Relaxed surfaces of Mg4TeO7 (F-43m)

Miller indices refer to the conventional cell with roughly a = 8.5 Å. A slab's termination, or an adsorbate's site, needn't be the most stable one. Unless it was free, the lattice is the bulk crystal's, which may come from another functional.

A (100) slab (24 Mg, 42 O and 6 Te atoms), relaxed in r2SCAN with the first 28 atoms held:
72
Lattice="6.0621 0 0 0 12.1241 0 0 0 27.1796" pbc="T T F"
Mg 1.495 3.031 11.447
Mg 4.568 3.031 11.447
Mg 1.495 9.093 11.447
Mg 4.568 9.093 11.447
Te 0 0 12.533
O 1.387 1.387 12.533
O 4.675 1.387 12.533
O 1.387 4.675 12.533
O 4.675 4.675 12.533
Te 0 6.062 12.533
O 1.387 7.449 12.533
O 4.675 7.449 12.533
O 1.387 10.737 12.533
O 4.675 10.737 12.533
Mg 3.031 1.495 13.619
Mg 3.031 4.568 13.619
Mg 3.031 7.557 13.619
Mg 3.031 10.63 13.619
O 0 0 14.494
O 0 6.062 14.494
O 3.031 0 14.676
O 3.031 6.062 14.676
O 3.031 3.031 14.858
O 3.031 9.093 14.858
Mg 1.536 0 15.733
Mg 4.526 0 15.733
Mg 1.536 6.062 15.733
Mg 4.526 6.062 15.733
Mg 3.031 0 8.254
O 1.73 1.523 8.285
O 4.332 1.523 8.284
O 1.73 4.539 8.283
O 4.332 4.539 8.283
Mg 3.031 6.062 8.254
O 1.73 7.585 8.284
O 4.332 7.585 8.285
O 1.73 10.601 8.283
O 4.332 10.601 8.283
Te 3.031 3.031 8.412
Te 3.031 9.093 8.412
Mg 0 1.468 9.241
Mg 0 4.593 9.24
Mg 0 7.53 9.241
Mg 0 10.655 9.24
O 0 3.031 10.281
O 3.031 3.032 10.295
O 0 9.093 10.281
O 3.031 9.094 10.295
O 0 0 10.557
O 0 6.062 10.557
O 1.664 4.399 16.745
O 4.398 4.4 16.745
O 1.664 10.462 16.745
O 4.398 10.461 16.745
Te 3.031 3.025 16.777
Te 3.031 9.087 16.777
O 1.666 1.655 16.869
O 4.397 1.656 16.869
O 1.665 7.718 16.869
O 4.396 7.717 16.869
Mg 0.001 1.651 18.07
Mg 6.061 7.713 18.07
O 3.031 3.428 18.696
Mg 1.333 4.463 18.721
Mg 4.729 4.463 18.72
O 0 5.893 18.696
O 3.031 9.49 18.696
Mg 1.333 10.525 18.72
Mg 4.729 10.525 18.721
O 0 11.955 18.696
O 0 3.179 19.188
O 0 9.241 19.188

A (110) slab (32 Mg, 56 O and 8 Te atoms), relaxed in r2SCAN:
96
Lattice="8.573 0 0 0 12.1241 0 0 0 26.4861" pbc="T T F"
Mg 7.04 0 6.886
Mg 7.04 6.062 6.886
O 8.381 1.312 7.389
O 8.381 4.75 7.389
O 8.381 7.374 7.389
O 8.381 10.812 7.389
Mg 0.349 3.031 8.259
Mg 0.349 9.093 8.259
O 2.164 3.031 8.659
O 2.164 9.093 8.659
O 6.606 0 8.752
O 6.606 6.062 8.752
Te 0.046 0 8.863
Te 0.046 6.062 8.863
O 1.947 0 8.993
O 1.947 6.062 8.993
Mg 2.382 1.685 9.939
Mg 2.382 4.377 9.939
Mg 2.382 7.747 9.939
Mg 2.382 10.439 9.939
O 0.101 1.491 10.069
O 0.101 4.571 10.069
O 0.101 7.553 10.069
O 0.101 10.633 10.069
Mg 5.296 0 10.185
Mg 5.296 6.062 10.185
O 4.284 1.629 10.531
O 4.284 4.433 10.531
O 4.284 7.691 10.531
O 4.284 10.495 10.531
O 6.479 0 11.677
Mg 7.557 1.513 11.671
O 2.438 3.031 11.674
Mg 7.557 4.549 11.671
O 6.479 6.062 11.677
Mg 7.557 7.575 11.671
O 2.438 9.093 11.674
Mg 7.557 10.611 11.671
O 6.345 3.031 11.769
O 6.345 9.093 11.769
Te 4.418 3.031 11.851
Te 4.418 9.093 11.851
O 0.133 1.366 13.242
O 4.42 1.665 13.244
Mg 1.202 3.031 13.216
O 4.42 4.397 13.244
O 0.133 4.696 13.242
O 0.133 7.428 13.242
O 4.42 7.728 13.244
Mg 1.202 9.093 13.216
O 4.42 10.459 13.244
O 0.133 10.759 13.242
Mg 5.489 0 13.27
Mg 5.489 6.062 13.27
Te 0.131 0 14.635
Te 0.131 6.062 14.635
O 2.058 0 14.717
O 2.058 6.062 14.717
O 6.724 0 14.812
Mg 3.27 1.518 14.815
O 2.192 3.031 14.809
Mg 3.27 4.544 14.815
O 6.724 6.062 14.812
Mg 3.27 7.58 14.815
O 2.192 9.093 14.809
Mg 3.27 10.606 14.815
O 8.57 1.402 15.955
O 8.57 4.66 15.955
O 8.57 7.464 15.955
O 8.57 10.723 15.955
Mg 1.01 3.031 16.301
Mg 1.01 9.093 16.301
O 4.388 1.54 16.417
O 4.388 4.522 16.417
O 4.388 7.602 16.417
O 4.388 10.584 16.417
Mg 6.669 1.346 16.547
Mg 6.669 4.716 16.547
Mg 6.669 7.408 16.547
Mg 6.669 10.778 16.547
O 6.233 3.031 17.493
O 6.233 9.093 17.493
Te 4.333 3.031 17.623
Te 4.333 9.093 17.623
O 2.319 3.031 17.734
O 2.319 9.093 17.734
O 6.451 0 17.827
O 6.451 6.062 17.827
Mg 4.635 0 18.227
Mg 4.635 6.062 18.227
O 4.095 1.719 19.097
O 4.095 4.343 19.097
O 4.095 7.781 19.097
O 4.095 10.405 19.097
Mg 2.754 3.031 19.6
Mg 2.754 9.093 19.6

A (100) slab (12 Mg, 21 O and 3 Te atoms), relaxed in r2SCAN with the first 15 atoms held:
36
Lattice="6.0621 0 0 0 6.0621 0 0 0 27.544" pbc="T T F"
O 3.031 3.031 11.447
O 3.031 0 11.629
O 0 0 11.811
Mg 3.031 1.495 12.686
Mg 3.031 4.568 12.686
Te 0 0 13.772
O 1.387 1.387 13.772
O 4.675 1.387 13.772
O 1.387 4.675 13.772
O 4.675 4.675 13.772
Mg 1.495 3.031 14.858
Mg 4.568 3.031 14.858
O 0 0 15.733
O 0 3.031 15.915
O 3.031 3.031 16.097
O 0 3.031 6.99
Mg 0 1.661 8.271
Mg 0 4.401 8.271
O 0 0 9.055
O 1.723 1.729 9.317
O 4.339 1.729 9.317
O 1.723 4.333 9.317
O 4.339 4.333 9.317
Te 3.031 3.031 9.597
Mg 1.461 0 10.387
Mg 4.601 0 10.387
Mg 0 1.504 16.997
Mg 0 4.558 16.997
Te 3.031 3.031 17.969
O 1.661 1.591 18.129
O 4.401 1.591 18.129
O 1.661 4.471 18.129
O 4.401 4.471 18.129
Mg 1.452 0 19.249
Mg 4.61 0 19.249
O 0 0 20.318

A (111) slab (24 Mg, 42 O and 6 Te atoms), relaxed in r2SCAN with the first 32 atoms held:
72
Lattice="6.0621 0 0 0 10.4998 0 0 0 29.1689" pbc="T T F"
Mg 0 0 11.57
Mg 3.031 5.25 11.57
O 0 1.899 12.11
O 1.387 4.301 12.11
O 4.675 4.301 12.11
O 3.031 7.149 12.11
O 1.644 9.55 12.11
O 4.418 9.55 12.11
Mg 0 1.774 14.08
Mg 1.495 4.363 14.08
Mg 4.568 4.363 14.08
Mg 3.031 7.024 14.08
Mg 1.536 9.613 14.08
Mg 4.526 9.613 14.08
O 0 3.5 14.69
O 3.031 8.75 14.69
O 1.644 0.949 14.795
O 4.418 0.949 14.795
O 3.031 3.351 14.795
O 1.387 6.199 14.795
O 4.675 6.199 14.795
O 0 8.601 14.795
Te 3.031 1.75 15.927
Te 0 7 15.927
Mg 0 3.5 16.52
Mg 3.031 8.75 16.52
O 3.031 0.149 17.059
O 1.644 2.551 17.059
O 4.418 2.551 17.059
O 0 5.399 17.059
O 1.387 7.8 17.059
O 4.675 7.8 17.059
O 3.032 2.735 7.312
O 3.031 1.492 7.905
O 0 7.009 8.044
Mg 1.395 6.213 9.125
Mg 4.668 6.212 9.125
Mg 0 8.608 9.121
Mg 3.031 3.472 9.183
Mg 1.6 0.919 9.25
Mg 4.463 0.919 9.251
O 0 10.481 9.537
O 3.031 5.314 9.553
O 1.374 2.714 9.901
O 4.688 2.714 9.901
O 0 5.048 9.912
O 1.678 7.992 9.923
O 4.384 7.992 9.923
O 3.031 10.341 9.936
Te 0 3.508 11.011
Te 3.031 8.744 11.019
Mg 1.253 5.345 18.544
Mg 1.259 2.095 18.866
Mg 3.77 0.158 19.009
Mg 4.361 3.055 18.986
Mg 4.435 7.318 18.958
O 0.189 3.709 19.098
Mg 0.961 8.092 19.127
O 3.074 4.624 19.219
O 5.676 1.128 19.519
O 5.101 9.113 19.538
O 2.573 6.995 19.587
O 2.994 1.825 19.707
O 5.957 6.382 19.792
O 1.751 9.775 19.862
Mg 6.012 4.626 20.795
Te 0.296 10.464 20.845
Te 3.161 5.492 20.918
Mg 2.644 2.623 21.425
O 4.292 3.902 21.415
O 1.7 4.482 21.617
O 1.203 1.344 21.785

A (210) slab (24 Mg, 42 O and 6 Te atoms), relaxed in r2SCAN with the first 26 atoms held:
72
Lattice="8.573 0 0 -4.2865 9.585 0 0 0 25.7954" pbc="T T F"
Mg -1.086 4.32 10.994
Mg -3.2 9.126 10.967
O 4.287 2.957 11.29
O -1.961 7.668 11.453
Te 0 7.668 11.453
O 1.961 7.668 11.453
O 0 2.794 11.616
Mg 3.2 1.431 11.913
Mg 5.373 6.21 11.939
O 0 9.422 12.33
O -2.143 4.792 12.412
O 0 0.163 12.493
Mg 5.373 3.375 12.884
Mg 3.2 8.154 12.911
O 0 6.791 13.207
Te 0 1.917 13.37
O 1.961 1.917 13.37
O 6.612 1.917 13.37
O 4.287 6.628 13.533
Mg -1.086 5.265 13.83
Mg 5.373 0.459 13.856
O 0 3.671 14.247
O 2.143 8.626 14.329
O 4.287 3.997 14.41
Mg 3.2 2.403 14.828
Mg 1.086 7.209 14.801
O 2.605 9.511 7.439
O 0.144 4.856 7.601
O -2.354 9.464 7.632
O 4.125 4.559 7.833
Mg 2.165 4.907 7.813
Te 0.108 0.227 7.9
Mg -1.17 3.556 7.941
O 0.044 2.033 8.426
Mg 0.087 6.474 8.622
O 2.002 6.648 8.657
O 4.475 2.056 8.771
Mg 3.385 0.505 8.93
Mg 2.153 8.446 9.21
Te 4.37 3.783 9.526
O 6.32 3.961 9.475
O 4.086 8.939 9.528
O 2.329 3.949 9.635
O 0.071 8.41 9.601
Mg 1.151 2.501 10.078
O 2.184 0.942 10.36
Mg 2.309 5.825 10.442
O 4.253 5.508 10.501
O 0.083 5.928 10.586
O 0.063 1.047 15.055
O 4.068 0.797 15.178
O -2.395 5.707 15.238
O 2.302 5.663 15.246
Te 4.247 5.733 15.248
Mg 1.06 4.207 15.828
Mg 3.26 9.151 15.984
O 4.216 7.365 16.182
O 2.188 2.777 16.449
Mg 1.179 1.148 16.703
O 6.176 0.73 16.791
O 0.599 7.977 16.754
Te 4.416 0.248 16.961
O 4.475 4.758 16.97
O -0.164 4.973 17.013
Mg -2.114 5.077 17.107
O -1.682 9.328 17.091
Mg -3.108 7.965 17.649
Mg 3.564 3.259 17.662
O -4.226 9.54 17.656
Mg -0.211 6.637 17.876
O 4.148 1.555 18.271
O -2.021 6.585 18.347
